Relaxed point defects in Ca3TeSe2 (Pmmn)

Each is one defect in a periodic cell, named by the atoms that it adds and removes. Nearby atoms may have rearranged, and its site needn't be the most stable one. Unless it was free, the lattice is the bulk crystal's, which may come from another functional.

One Se vacancy (Ca24Se15Te8, charge +2), relaxed in r2SCAN+rVV10:
47
Lattice="8.5291 -6.079 0 -8.5291 -6.079 0 0 0 -12.8753" pbc="T T T"
Te 1.066 -10.637 -11.842
Te 1.06 -4.557 -11.817
Te -3.109 -4.558 -11.709
Te 5.236 -4.557 -11.712
Ca -3.194 -7.596 -11.609
Ca 1.071 -7.593 -11.622
Ca 5.335 -7.599 -11.609
Ca 1.071 -1.522 -11.622
Se -5.338 -7.579 -9.55
Se -1.055 -7.615 -9.551
Se 3.191 -7.615 -9.551
Se -1.055 -1.5 -9.551
Ca -1.049 -10.636 -9.505
Ca -5.35 -4.557 -9.504
Ca -0.99 -4.558 -9.481
Ca 3.12 -4.557 -9.48
Ca -3.197 -7.596 -7.523
Ca 1.067 -7.608 -7.489
Ca 5.332 -7.598 -7.524
Se -3.142 -4.558 -7.505
Se 5.274 -4.558 -7.504
Ca 1.067 -1.506 -7.49
Se 1.066 -10.637 -7.364
Se 1.064 -4.558 -7.412
Ca -1.247 -10.636 -5.535
Ca -5.15 -4.557 -5.539
Se -1.05 -7.65 -5.4
Se 3.183 -7.649 -5.4
Se -5.347 -7.545 -5.4
Ca -1.084 -4.556 -5.406
Ca 3.211 -4.557 -5.407
Se -1.05 -1.467 -5.399
Ca -3.197 -7.597 -3.386
Ca 5.332 -7.597 -3.386
Ca 1.067 -7.374 -3.409
Ca 1.067 -1.741 -3.408
Se -3.23 -4.557 -3.327
Se 1.062 -4.557 -3.337
Se 5.356 -4.557 -3.326
Ca -1.077 -4.558 -1.233
Ca 3.195 -4.557 -1.232
Te -5.362 -7.557 -1.146
Te -1.029 -7.639 -1.145
Te 3.167 -7.637 -1.146
Te -1.029 -1.476 -1.146
Ca -1.288 -10.636 -1.049
Ca -5.108 -4.558 -1.044

One Te vacancy (Ca24Se16Te7, charge +2), loosely relaxed in r2SCAN+rVV10:
47
Lattice="8.5291 -6.079 0 -8.5291 -6.079 0 0 0 -12.8753" pbc="T T T"
Te -3.299 -4.56 -11.789
Te 1.062 -4.559 -11.782
Te 5.424 -4.559 -11.79
Ca -3.193 -7.599 -11.623
Ca 5.334 -7.599 -11.622
Ca 1.068 -7.532 -11.61
Ca 1.069 -1.586 -11.61
Se -1.045 -7.659 -9.574
Se 3.179 -7.658 -9.575
Se -5.349 -7.54 -9.574
Se -1.045 -1.461 -9.574
Ca -1.07 -4.56 -9.501
Ca 3.198 -4.558 -9.501
Ca -1.199 -10.638 -9.356
Ca -5.201 -4.56 -9.353
Se 1.065 -10.639 -7.531
Ca -3.197 -7.599 -7.456
Ca 1.067 -7.596 -7.485
Ca 5.331 -7.6 -7.457
Se 1.065 -4.56 -7.494
Ca 1.067 -1.521 -7.485
Se -3.142 -4.56 -7.433
Se 5.273 -4.56 -7.434
Ca -1.066 -10.639 -5.401
Se -5.336 -7.583 -5.415
Se -1.058 -7.616 -5.416
Se 3.191 -7.616 -5.416
Ca -5.335 -4.559 -5.401
Ca -1.01 -4.56 -5.394
Ca 3.141 -4.56 -5.394
Se -1.059 -1.504 -5.416
Ca -3.196 -7.598 -3.397
Ca 1.067 -7.597 -3.382
Ca 5.331 -7.599 -3.398
Se -3.138 -4.559 -3.369
Se 5.266 -4.559 -3.368
Ca 1.068 -1.525 -3.382
Se 1.064 -10.638 -3.315
Se 1.064 -4.559 -3.3
Ca -1.207 -10.639 -1.436
Ca -5.198 -4.559 -1.439
Ca -1.069 -4.56 -1.254
Ca 3.19 -4.56 -1.255
Te -5.359 -7.55 -1.046
Te -1.032 -7.65 -1.047
Te 3.17 -7.647 -1.046
Te -1.032 -1.47 -1.047

One Te vacancy (Ca24Se16Te7, charge +1, atomic moments summing to 0.2 μB), relaxed in r2SCAN+rVV10:
47
Lattice="8.5291 -6.079 0 -8.5291 -6.079 0 0 0 -12.8753" pbc="T T T"
Te -3.258 -4.56 -11.791
Te 1.061 -4.56 -11.772
Te 5.386 -4.559 -11.792
Ca -3.194 -7.599 -11.618
Ca 1.069 -7.64 -11.616
Ca 5.335 -7.599 -11.618
Ca 1.069 -1.479 -11.616
Se -5.343 -7.568 -9.563
Se -1.051 -7.63 -9.563
Se 3.185 -7.63 -9.563
Se -1.051 -1.489 -9.562
Ca -1.077 -10.639 -9.47
Ca -5.323 -4.56 -9.469
Ca -1.071 -4.56 -9.503
Ca 3.198 -4.559 -9.504
Se 1.065 -10.639 -7.478
Ca -3.198 -7.599 -7.481
Ca 1.067 -7.594 -7.485
Ca 5.331 -7.599 -7.481
Se -3.195 -4.56 -7.472
Se 1.064 -4.56 -7.472
Se 5.324 -4.56 -7.472
Ca 1.068 -1.525 -7.485
Ca -1.069 -10.639 -5.397
Se -5.329 -7.593 -5.415
Se -1.068 -7.605 -5.416
Se 3.2 -7.605 -5.415
Ca -5.332 -4.559 -5.398
Ca -1.054 -4.56 -5.398
Ca 3.181 -4.56 -5.396
Se -1.067 -1.514 -5.416
Ca -3.197 -7.599 -3.382
Ca 1.067 -7.592 -3.384
Ca 5.332 -7.599 -3.382
Ca 1.067 -1.527 -3.384
Se 1.065 -10.638 -3.317
Se -3.178 -4.559 -3.334
Se 1.062 -4.559 -3.319
Se 5.306 -4.56 -3.332
Ca -1.12 -10.638 -1.332
Ca -5.279 -4.56 -1.333
Ca -1.066 -4.56 -1.247
Ca 3.186 -4.559 -1.247
Te -5.351 -7.571 -1.064
Te -1.041 -7.628 -1.063
Te 3.178 -7.627 -1.064
Te -1.041 -1.491 -1.063

One Ca vacancy (Ca23Se16Te8, charge -2), relaxed in r2SCAN+rVV10:
47
Lattice="8.5291 -6.079 0 -8.5291 -6.079 0 0 0 -12.8753" pbc="T T T"
Te 1.064 -10.648 -11.769
Te -3.2 -4.562 -11.783
Te 1.064 -4.554 -11.769
Te 5.329 -4.561 -11.782
Ca -3.157 -7.601 -11.654
Ca 1.073 -7.601 -11.676
Ca 5.301 -7.601 -11.655
Ca 1.072 -1.522 -11.648
Se -5.338 -7.601 -9.553
Se -1.053 -1.522 -9.554
Ca -1.075 -10.63 -9.494
Se -1.041 -7.601 -9.548
Se 3.18 -7.601 -9.548
Ca -5.323 -4.551 -9.494
Ca -1.075 -4.571 -9.493
Ca 3.206 -4.572 -9.494
Se 1.067 -10.646 -7.467
Ca -3.191 -7.601 -7.48
Ca 5.331 -7.601 -7.48
Se -3.198 -4.562 -7.467
Se 1.067 -4.557 -7.467
Se 5.332 -4.561 -7.467
Ca 1.069 -1.521 -7.461
Ca 1.069 -7.6 -7.395
Se -1.124 -7.601 -5.471
Se 3.26 -7.601 -5.472
Ca -1.033 -10.579 -5.355
Se -5.314 -7.601 -5.432
Ca -1.034 -4.62 -5.356
Ca 3.166 -4.622 -5.354
Ca -5.363 -4.502 -5.355
Se -1.078 -1.523 -5.432
Ca -3.138 -7.602 -3.388
Ca 5.275 -7.601 -3.389
Ca 1.07 -1.522 -3.384
Se 1.066 -10.766 -3.34
Se -3.199 -4.562 -3.333
Se 5.331 -4.561 -3.333
Se 1.066 -4.436 -3.34
Ca -1.024 -10.609 -1.302
Ca -1.025 -4.594 -1.302
Ca 3.15 -4.591 -1.302
Ca -5.378 -4.532 -1.302
Te -5.301 -7.6 -1.083
Te -1.044 -7.602 -1.092
Te 3.19 -7.601 -1.092
Te -1.087 -1.523 -1.084

One interstitial Se atom (Ca24Se17Te8, charge -1, atomic moments summing to 0.6 μB), relaxed in r2SCAN+rVV10:
49
Lattice="8.5291 -6.079 0 -8.5291 -6.079 0 0 0 -12.8753" pbc="T T T"
Te 1.06 -10.535 -11.994
Te -3.244 -4.638 -11.859
Te 5.275 -4.631 -11.94
Te 1.066 -4.513 -11.806
Ca -3.196 -7.656 -11.704
Ca 5.286 -7.677 -11.705
Ca 1.077 -7.556 -11.681
Ca 1.049 -1.413 -11.431
Ca -1.258 -10.481 -9.705
Se -1.294 -1.822 -9.657
Se -5.142 -7.825 -9.602
Se -1.061 -7.583 -9.601
Se 3.187 -7.591 -9.597
Ca -1.128 -4.639 -9.566
Ca 3.235 -4.618 -9.563
Ca -5.329 -4.507 -9.534
Se -7.668 -5.738 -8.8
Ca -3.188 -7.62 -7.503
Ca 5.335 -7.63 -7.523
Ca 1.073 -7.424 -7.527
Se -3.208 -4.605 -7.459
Se 1.073 -4.634 -7.482
Se 5.357 -4.589 -7.486
Ca 1.111 -1.868 -7.399
Se 1.214 -10.023 -6.889
Ca -1.067 -10.646 -5.392
Se -5.308 -7.625 -5.405
Se -1.126 -7.536 -5.406
Se 3.295 -7.515 -5.388
Ca -1.086 -4.581 -5.392
Ca 3.248 -4.585 -5.394
Se -1.053 -1.548 -5.433
Ca -5.202 -4.57 -5.283
Ca 1.073 -7.655 -3.473
Ca -3.201 -7.602 -3.358
Ca 5.377 -7.582 -3.369
Se 1.064 -4.576 -3.377
Ca 1.066 -1.532 -3.383
Se 1.077 -10.695 -3.308
Se -3.141 -4.545 -3.288
Se 5.34 -4.541 -3.346
Ca -1.056 -10.649 -1.314
Ca -5.339 -4.571 -1.295
Ca 3.152 -4.565 -1.318
Te 3.186 -7.6 -1.173
Ca -1.038 -4.565 -1.249
Te -5.368 -7.613 -1.094
Te -1.044 -7.6 -1.145
Te -1.029 -1.532 -1.08

One interstitial Te atom (Ca24Se16Te9, charge -2), relaxed in r2SCAN+rVV10:
49
Lattice="8.5291 -6.079 0 -8.5291 -6.079 0 0 0 -12.8753" pbc="T T T"
Te 1.066 -10.476 -12.052
Te -3.254 -4.664 -11.896
Te 5.376 -4.662 -11.899
Te 1.06 -4.538 -11.816
Ca -3.084 -7.682 -11.735
Ca 5.215 -7.689 -11.739
Ca 1.066 -7.547 -11.675
Ca 1.076 -1.495 -11.599
Se -4.882 -7.975 -9.694
Se -1.527 -1.91 -9.698
Se -1.012 -7.535 -9.589
Se 3.141 -7.532 -9.59
Ca -1.148 -4.627 -9.559
Ca 3.271 -4.62 -9.56
Ca -1.121 -10.43 -9.533
Ca -5.29 -4.355 -9.522
Te -7.481 -6.153 -9.093
Ca -3.19 -7.615 -7.522
Ca 5.322 -7.619 -7.525
Ca 1.066 -7.403 -7.487
Se 1.066 -4.626 -7.468
Se -3.231 -4.604 -7.425
Se 5.363 -4.602 -7.428
Ca 1.073 -1.921 -7.087
Se 1.073 -9.982 -6.956
Ca -1.072 -10.588 -5.362
Se -1.158 -7.491 -5.386
Se 3.291 -7.493 -5.383
Ca -1.121 -4.576 -5.377
Ca 3.255 -4.582 -5.375
Ca -5.317 -4.507 -5.357
Se -5.278 -7.613 -5.342
Se -1.114 -1.532 -5.345
Ca 1.064 -7.641 -3.511
Ca -3.197 -7.569 -3.351
Ca 5.335 -7.568 -3.35
Se 1.065 -4.557 -3.367
Se 1.066 -10.692 -3.315
Se -3.194 -4.52 -3.316
Se 5.328 -4.521 -3.318
Ca 1.069 -1.522 -3.33
Ca -1.061 -10.639 -1.306
Ca -5.341 -4.561 -1.307
Ca -1.065 -4.553 -1.261
Ca 3.187 -4.554 -1.263
Te -1.013 -7.58 -1.195
Te 3.145 -7.582 -1.199
Te -5.33 -7.612 -1.11
Te -1.057 -1.532 -1.105

One interstitial Ca atom (Ca25Se16Te8, charge +2), relaxed in r2SCAN+rVV10:
49
Lattice="8.5291 -6.079 0 -8.5291 -6.079 0 0 0 -12.8753" pbc="T T T"
Te 0.918 -10.648 -11.777
Te -3.046 -4.573 -11.774
Te 1.072 -4.518 -11.789
Te 5.319 -4.522 -11.79
Ca 3.198 -9.023 -11.682
Ca -3.261 -7.608 -11.618
Ca 0.607 -7.416 -11.634
Ca 5.786 -7.418 -11.632
Ca 1.132 -1.525 -11.62
Se -5.33 -7.656 -9.518
Se -1.158 -7.574 -9.484
Se 3.202 -7.55 -9.475
Ca 3.196 -4.561 -9.49
Se -0.975 -1.495 -9.484
Ca -1.11 -10.6 -9.409
Ca -1.02 -4.521 -9.407
Ca -5.328 -4.836 -9.207
Se 5.306 -4.584 -7.451
Se 1.041 -10.648 -7.421
Ca -3.205 -7.643 -7.424
Ca 1.042 -7.608 -7.446
Ca 5.358 -7.608 -7.442
Se -3.17 -4.57 -7.42
Se 1.092 -4.585 -7.448
Ca 1.072 -1.563 -7.424
Ca -1.102 -10.657 -5.395
Se -5.331 -7.59 -5.423
Se -1.079 -7.618 -5.419
Se 3.198 -7.613 -5.427
Ca -1.031 -4.581 -5.395
Ca 3.199 -4.584 -5.388
Ca -5.33 -4.539 -5.389
Se -1.051 -1.538 -5.416
Se 1.026 -10.633 -3.38
Ca -3.222 -7.617 -3.429
Ca 1.031 -7.594 -3.441
Ca 5.366 -7.596 -3.44
Se -3.159 -4.554 -3.378
Ca 1.093 -1.536 -3.425
Se 1.088 -4.569 -3.343
Se 5.308 -4.57 -3.342
Ca -5.333 -4.649 -1.565
Ca -1.12 -10.618 -1.338
Ca -1.015 -4.535 -1.339
Ca 3.196 -4.526 -1.274
Te -1.148 -7.581 -1.163
Te 3.202 -7.565 -1.206
Te -0.983 -1.5 -1.162
Te -5.324 -7.584 -1.095

Se in place of one Ca atom (Ca23Se17Te8, charge +2), loosely relaxed in r2SCAN+rVV10:
48
Lattice="8.5291 -6.079 0 -8.5291 -6.079 0 0 0 -12.8753" pbc="T T T"
Te 1.056 -10.496 -11.791
Se 1.024 -7.609 -11.771
Te 1.054 -4.73 -11.792
Te -3.22 -4.574 -11.79
Te 5.308 -4.572 -11.791
Ca -3.251 -7.614 -11.563
Ca 5.344 -7.612 -11.565
Ca 1.05 -1.531 -11.639
Se -0.953 -7.609 -9.68
Se -5.378 -7.61 -9.564
Se 3.091 -7.61 -9.649
Se -1.049 -1.529 -9.563
Ca -1.095 -10.651 -9.485
Ca -5.331 -4.564 -9.477
Ca -1.094 -4.565 -9.486
Ca 3.195 -4.577 -9.479
Se 1.048 -10.644 -7.464
Ca -3.249 -7.611 -7.475
Ca 1.061 -7.612 -7.502
Ca 5.326 -7.611 -7.488
Se -3.208 -4.578 -7.463
Se 1.047 -4.58 -7.464
Se 5.318 -4.565 -7.463
Ca 1.049 -1.534 -7.49
Ca -1.066 -10.647 -5.397
Se -5.355 -7.611 -5.421
Se -1.1 -7.61 -5.405
Se 3.203 -7.61 -5.395
Ca -5.367 -4.565 -5.399
Ca -1.064 -4.574 -5.398
Ca 3.161 -4.576 -5.4
Se -1.082 -1.532 -5.423
Ca -3.271 -7.609 -3.45
Ca 1.053 -7.611 -3.411
Ca 5.365 -7.609 -3.432
Ca 1.047 -1.533 -3.383
Se 1.049 -10.634 -3.313
Se -3.214 -4.574 -3.312
Se 1.048 -4.589 -3.314
Se 5.313 -4.566 -3.312
Ca -1.108 -10.671 -1.27
Ca -5.324 -4.59 -1.273
Ca -1.107 -4.55 -1.27
Ca 3.202 -4.553 -1.273
Te -5.333 -7.612 -1.068
Te -1.091 -1.533 -1.065
Te -0.919 -7.611 -0.853
Te 3.026 -7.611 -0.867

Se in place of one Ca atom (Ca23Se17Te8, charge -2), loosely relaxed in r2SCAN+rVV10:
48
Lattice="8.5291 -6.079 0 -8.5291 -6.079 0 0 0 -12.8753" pbc="T T T"
Te 1.109 -10.634 -11.774
Ca -3.342 -7.604 -11.766
Te -3.156 -4.585 -11.79
Te 5.351 -4.577 -11.782
Te 1.104 -4.537 -11.803
Ca 5.363 -7.612 -11.673
Ca 1.104 -1.511 -11.576
Ca 1.05 -7.563 -11.285
Se -1.406 -8.115 -9.79
Se 3.422 -7.641 -9.61
Se -5.296 -7.594 -9.55
Ca -1.044 -4.389 -9.495
Se -1.036 -1.536 -9.54
Ca -0.999 -10.849 -9.423
Ca 3.2 -4.662 -9.439
Ca -5.324 -4.509 -9.445
Se 0.077 -6.675 -8.473
Ca -3.078 -7.607 -7.467
Ca 1.139 -1.454 -7.452
Se 1.101 -10.72 -7.43
Ca 5.3 -7.623 -7.429
Se -3.181 -4.562 -7.444
Se 5.358 -4.616 -7.417
Se 1.21 -4.308 -7.36
Ca -0.993 -4.693 -5.455
Ca -1.017 -10.612 -5.396
Se -5.26 -7.594 -5.382
Ca 3.258 -4.626 -5.36
Ca -5.324 -4.511 -5.403
Se -1.059 -1.55 -5.399
Se -1.15 -7.672 -5.26
Se 3.278 -7.61 -5.333
Ca 1.072 -1.549 -3.451
Ca 1.084 -7.625 -3.443
Se 1.092 -10.668 -3.311
Ca -3.18 -7.612 -3.315
Ca 5.344 -7.623 -3.347
Se -3.16 -4.575 -3.312
Se 1.092 -4.585 -3.324
Se 5.367 -4.583 -3.273
Ca -5.304 -4.554 -1.257
Ca -1.033 -4.585 -1.262
Ca -1.035 -10.631 -1.229
Ca 3.222 -4.602 -1.25
Te -5.401 -7.615 -1.139
Te -1.01 -1.53 -1.093
Te -1 -7.603 -1.032
Te 3.155 -7.616 -1.046

Se in place of one Ca atom (Ca23Se17Te8, charge -4), relaxed in r2SCAN+rVV10:
48
Lattice="8.5291 -6.079 0 -8.5291 -6.079 0 0 0 -12.8753" pbc="T T T"
Te 1.054 -10.644 -11.783
Ca -3.404 -7.696 -11.776
Ca 5.52 -7.698 -11.773
Te -3.137 -4.666 -11.822
Te 5.249 -4.672 -11.826
Te 1.065 -4.559 -11.84
Ca 1.065 -1.54 -11.565
Ca 1.051 -7.604 -11.078
Se -1.589 -7.873 -9.79
Se 3.7 -7.856 -9.784
Se -5.388 -7.579 -9.564
Se -1.02 -1.515 -9.562
Ca -1.128 -10.643 -9.492
Ca -5.291 -4.557 -9.488
Ca 2.968 -4.865 -9.29
Ca -0.85 -4.836 -9.303
Se 1.041 -6.709 -8.441
Se 1.058 -10.55 -7.455
Ca -3.207 -7.657 -7.509
Ca 5.327 -7.658 -7.503
Ca 1.064 -1.223 -7.51
Se -3.158 -4.618 -7.429
Se 5.285 -4.621 -7.426
Se 1.066 -3.873 -7.106
Ca -1.058 -10.572 -5.425
Se -5.258 -7.492 -5.373
Ca -1.03 -4.64 -5.406
Ca 3.16 -4.633 -5.403
Ca -5.346 -4.49 -5.428
Se -1.147 -1.415 -5.377
Se -1.168 -7.629 -5.34
Se 3.287 -7.625 -5.338
Ca 1.059 -7.645 -3.481
Ca 1.059 -1.563 -3.54
Se 1.062 -10.67 -3.327
Ca -3.185 -7.595 -3.346
Ca 5.312 -7.597 -3.347
Se -3.19 -4.554 -3.297
Se 1.064 -4.611 -3.3
Se 5.313 -4.552 -3.3
Ca -1.094 -10.646 -1.231
Te -5.44 -7.625 -1.191
Ca -5.321 -4.57 -1.229
Ca -1.06 -4.619 -1.245
Ca 3.185 -4.624 -1.246
Te -0.963 -1.544 -1.185
Te -1.016 -7.641 -1.076
Te 3.137 -7.644 -1.077

Se in place of one Ca atom (Ca23Se17Te8, charge +1, atomic moments summing to 0.6 μB), relaxed in r2SCAN+rVV10:
48
Lattice="8.5291 -6.079 0 -8.5291 -6.079 0 0 0 -12.8753" pbc="T T T"
Te 1.042 -10.476 -11.789
Se 1.037 -7.61 -11.803
Te 1.039 -4.745 -11.789
Te -3.22 -4.569 -11.79
Te 5.309 -4.574 -11.791
Ca -3.205 -7.611 -11.617
Ca 1.055 -1.531 -11.634
Ca 5.331 -7.611 -11.519
Se -5.352 -7.611 -9.58
Se -1.001 -7.61 -9.642
Se -1.022 -1.531 -9.555
Ca -1.089 -10.633 -9.479
Ca -1.089 -4.587 -9.479
Ca 3.207 -4.617 -9.476
Ca -5.322 -4.524 -9.475
Se 3.299 -7.61 -9.432
Se 1.057 -10.647 -7.46
Ca -3.215 -7.612 -7.504
Ca 1.088 -7.611 -7.526
Se 1.057 -4.575 -7.461
Ca 1.075 -1.532 -7.501
Ca 5.366 -7.611 -7.438
Se -3.198 -4.59 -7.447
Se 5.331 -4.554 -7.447
Ca -1.068 -10.64 -5.399
Se -5.355 -7.611 -5.432
Se -1.089 -7.612 -5.442
Se 3.187 -7.612 -5.36
Ca -5.359 -4.565 -5.396
Ca -1.067 -4.583 -5.399
Ca 3.169 -4.578 -5.396
Se -1.051 -1.532 -5.4
Ca -3.26 -7.611 -3.443
Ca 1.006 -7.613 -3.407
Ca 5.36 -7.61 -3.43
Ca 1.051 -1.534 -3.374
Se 1.047 -10.646 -3.321
Se 1.046 -4.579 -3.321
Se 5.293 -4.604 -3.321
Se -3.235 -4.539 -3.322
Ca -1.115 -10.65 -1.277
Ca -5.339 -4.588 -1.268
Ca -1.116 -4.568 -1.277
Ca 3.188 -4.552 -1.268
Te -5.373 -7.609 -1.07
Te -1.147 -7.609 -1.145
Te -1.115 -1.53 -1.058
Te 2.973 -7.611 -0.836

Se in place of one Ca atom (Ca23Se17Te8, charge -1, atomic moments summing to 0.6 μB), relaxed in r2SCAN+rVV10:
48
Lattice="8.5291 -6.079 0 -8.5291 -6.079 0 0 0 -12.8753" pbc="T T T"
Te 1.111 -10.689 -11.788
Ca -3.337 -7.588 -11.75
Te -3.159 -4.576 -11.764
Te 5.375 -4.557 -11.771
Te 1.076 -4.605 -11.734
Ca 5.361 -7.605 -11.643
Ca 1.092 -1.558 -11.59
Ca 1.16 -7.653 -11.538
Se -1.259 -8.045 -9.808
Se -5.303 -7.608 -9.556
Se 3.331 -7.612 -9.614
Se -1.047 -1.569 -9.535
Ca -0.988 -10.859 -9.436
Ca 3.233 -4.634 -9.443
Ca -5.339 -4.501 -9.444
Ca -1.06 -4.451 -9.43
Se 0.005 -6.791 -8.175
Ca -3.165 -7.597 -7.482
Ca 1.121 -1.456 -7.457
Se 1.094 -10.723 -7.436
Ca 5.275 -7.608 -7.449
Se -3.197 -4.555 -7.435
Se 5.379 -4.577 -7.433
Se 1.194 -4.334 -7.356
Ca -1.007 -10.632 -5.4
Se -5.275 -7.597 -5.39
Ca -1.029 -4.596 -5.396
Ca 3.265 -4.62 -5.355
Ca -5.339 -4.5 -5.4
Se -1.06 -1.535 -5.413
Se -1.111 -7.62 -5.34
Se 3.277 -7.598 -5.349
Ca 1.117 -7.605 -3.447
Ca 5.361 -7.61 -3.371
Ca 1.067 -1.532 -3.436
Se 1.093 -10.648 -3.313
Ca -3.196 -7.597 -3.347
Se -3.17 -4.571 -3.304
Se 1.098 -4.57 -3.311
Se 5.378 -4.556 -3.286
Ca -5.3 -4.567 -1.254
Ca -1.03 -10.642 -1.242
Ca -1.039 -4.577 -1.247
Ca 3.227 -4.596 -1.237
Te -5.388 -7.625 -1.134
Te -1.018 -7.608 -1.079
Te 3.208 -7.62 -1.082
Te -1.021 -1.531 -1.085

Se in place of one Ca atom (Ca23Se17Te8, charge -3, atomic moments summing to 0.6 μB), relaxed in r2SCAN+rVV10:
48
Lattice="8.5291 -6.079 0 -8.5291 -6.079 0 0 0 -12.8753" pbc="T T T"
Te 1.057 -10.634 -11.785
Te -3.149 -4.656 -11.817
Te 5.257 -4.658 -11.811
Te 1.061 -4.555 -11.831
Ca -3.343 -7.692 -11.746
Ca 5.459 -7.686 -11.737
Ca 1.069 -1.531 -11.568
Ca 1.055 -7.576 -11.166
Se -1.465 -7.851 -9.755
Se 3.574 -7.819 -9.736
Se -5.357 -7.604 -9.565
Se -1.043 -1.536 -9.563
Ca -1.112 -10.666 -9.495
Ca -5.305 -4.573 -9.492
Ca -0.945 -4.755 -9.39
Ca 3.029 -4.817 -9.362
Se 0.962 -6.507 -8.255
Se 1.061 -10.57 -7.476
Ca -3.195 -7.665 -7.498
Ca 5.322 -7.665 -7.49
Ca 1.069 -1.25 -7.512
Se -3.165 -4.623 -7.445
Se 5.288 -4.63 -7.443
Se 1.099 -3.96 -7.188
Ca -1.055 -10.584 -5.429
Se -5.284 -7.533 -5.388
Ca -1.039 -4.664 -5.416
Ca 3.194 -4.643 -5.385
Ca -5.347 -4.498 -5.43
Se -1.111 -1.467 -5.396
Se -1.174 -7.643 -5.338
Se 3.292 -7.628 -5.346
Ca 1.061 -7.647 -3.479
Ca 1.062 -1.553 -3.493
Ca 5.322 -7.614 -3.35
Se 1.063 -10.673 -3.333
Ca -3.193 -7.609 -3.343
Se -3.19 -4.569 -3.312
Se 1.064 -4.609 -3.321
Se 5.324 -4.571 -3.303
Ca -1.063 -4.618 -1.259
Ca 3.188 -4.621 -1.255
Ca -1.089 -10.649 -1.236
Te -5.42 -7.63 -1.156
Ca -5.324 -4.573 -1.243
Te -0.986 -1.549 -1.152
Te -1.007 -7.638 -1.068
Te 3.136 -7.641 -1.071

Te in place of one Ca atom (Ca23Se16Te9, charge +2), relaxed in r2SCAN+rVV10:
48
Lattice="8.5291 -6.079 0 -8.5291 -6.079 0 0 0 -12.8753" pbc="T T T"
Te 1.057 -10.572 -11.786
Te -3.217 -4.558 -11.788
Te 1.057 -4.624 -11.786
Te 5.313 -4.559 -11.788
Te 1.044 -7.598 -11.705
Ca -3.258 -7.598 -11.592
Ca 5.368 -7.599 -11.593
Ca 1.054 -1.519 -11.636
Se -5.363 -7.598 -9.556
Se -1.001 -7.598 -9.627
Se 3.116 -7.598 -9.627
Se -1.056 -1.519 -9.553
Ca -1.097 -10.66 -9.474
Ca -5.323 -4.58 -9.471
Ca -1.098 -4.537 -9.474
Ca 3.206 -4.538 -9.471
Se 1.054 -10.627 -7.468
Ca -3.25 -7.598 -7.456
Ca 1.06 -7.599 -7.471
Ca 5.348 -7.598 -7.461
Se -3.209 -4.561 -7.459
Se 1.053 -4.569 -7.468
Se 5.32 -4.557 -7.458
Ca 1.056 -1.519 -7.481
Ca -1.061 -10.636 -5.394
Se -5.35 -7.598 -5.413
Se -1.094 -7.598 -5.411
Se 3.205 -7.598 -5.406
Ca -5.361 -4.556 -5.394
Ca -1.062 -4.561 -5.394
Ca 3.168 -4.562 -5.394
Se -1.072 -1.519 -5.417
Ca -3.251 -7.598 -3.425
Ca 1.056 -7.598 -3.414
Ca 5.361 -7.598 -3.421
Ca 1.053 -1.519 -3.382
Se 1.053 -10.62 -3.313
Se -3.211 -4.56 -3.323
Se 1.053 -4.576 -3.313
Se 5.319 -4.558 -3.323
Ca -1.108 -10.661 -1.283
Ca -5.317 -4.581 -1.286
Ca -1.109 -4.536 -1.283
Ca 3.213 -4.536 -1.286
Te -5.345 -7.598 -1.075
Te -1.076 -1.52 -1.073
Te -1.004 -7.598 -0.965
Te 3.117 -7.598 -0.967

Te in place of one Ca atom (Ca23Se16Te9, charge -4), loosely relaxed in r2SCAN+rVV10:
48
Lattice="8.5291 -6.079 0 -8.5291 -6.079 0 0 0 -12.8753" pbc="T T T"
Te 1.066 -10.717 -11.834
Te -3.128 -4.585 -11.816
Te 1.066 -4.644 -11.784
Te 5.266 -4.585 -11.82
Ca -3.228 -7.623 -11.696
Ca 5.371 -7.621 -11.691
Ca 1.072 -7.695 -11.541
Ca 1.067 -1.604 -11.408
Se -1.22 -7.741 -9.728
Se 3.357 -7.732 -9.727
Se -5.249 -7.489 -9.58
Se -1.14 -1.409 -9.576
Ca -1.076 -10.618 -9.512
Ca -5.317 -4.535 -9.514
Ca 3.075 -4.827 -9.364
Ca -0.919 -4.852 -9.346
Se 1.077 -3.665 -7.757
Se 1.069 -10.472 -7.537
Ca -3.185 -7.652 -7.494
Ca 5.32 -7.651 -7.497
Se -3.157 -4.613 -7.488
Se 5.295 -4.612 -7.488
Ca 1.065 -1.075 -7.41
Te 1.052 -6.743 -6.929
Ca -0.877 -4.735 -5.597
Ca 3.004 -4.738 -5.61
Ca -1.115 -10.617 -5.422
Se -5.353 -7.542 -5.386
Ca -5.282 -4.529 -5.424
Se -1.045 -1.473 -5.385
Se -1.539 -7.814 -5.181
Se 3.664 -7.804 -5.188
Ca 1.064 -7.608 -3.901
Se 1.067 -10.659 -3.369
Ca 1.069 -1.532 -3.435
Se -3.139 -4.637 -3.296
Se 5.275 -4.638 -3.294
Se 1.067 -4.534 -3.343
Ca -3.369 -7.65 -3.219
Ca 5.493 -7.648 -3.223
Ca -1.094 -10.652 -1.292
Ca -5.302 -4.579 -1.291
Ca -1.044 -4.629 -1.292
Ca 3.176 -4.635 -1.293
Te 3.127 -7.65 -1.139
Te -0.988 -7.645 -1.142
Te -5.46 -7.642 -1.013
Te -0.937 -1.559 -1.017
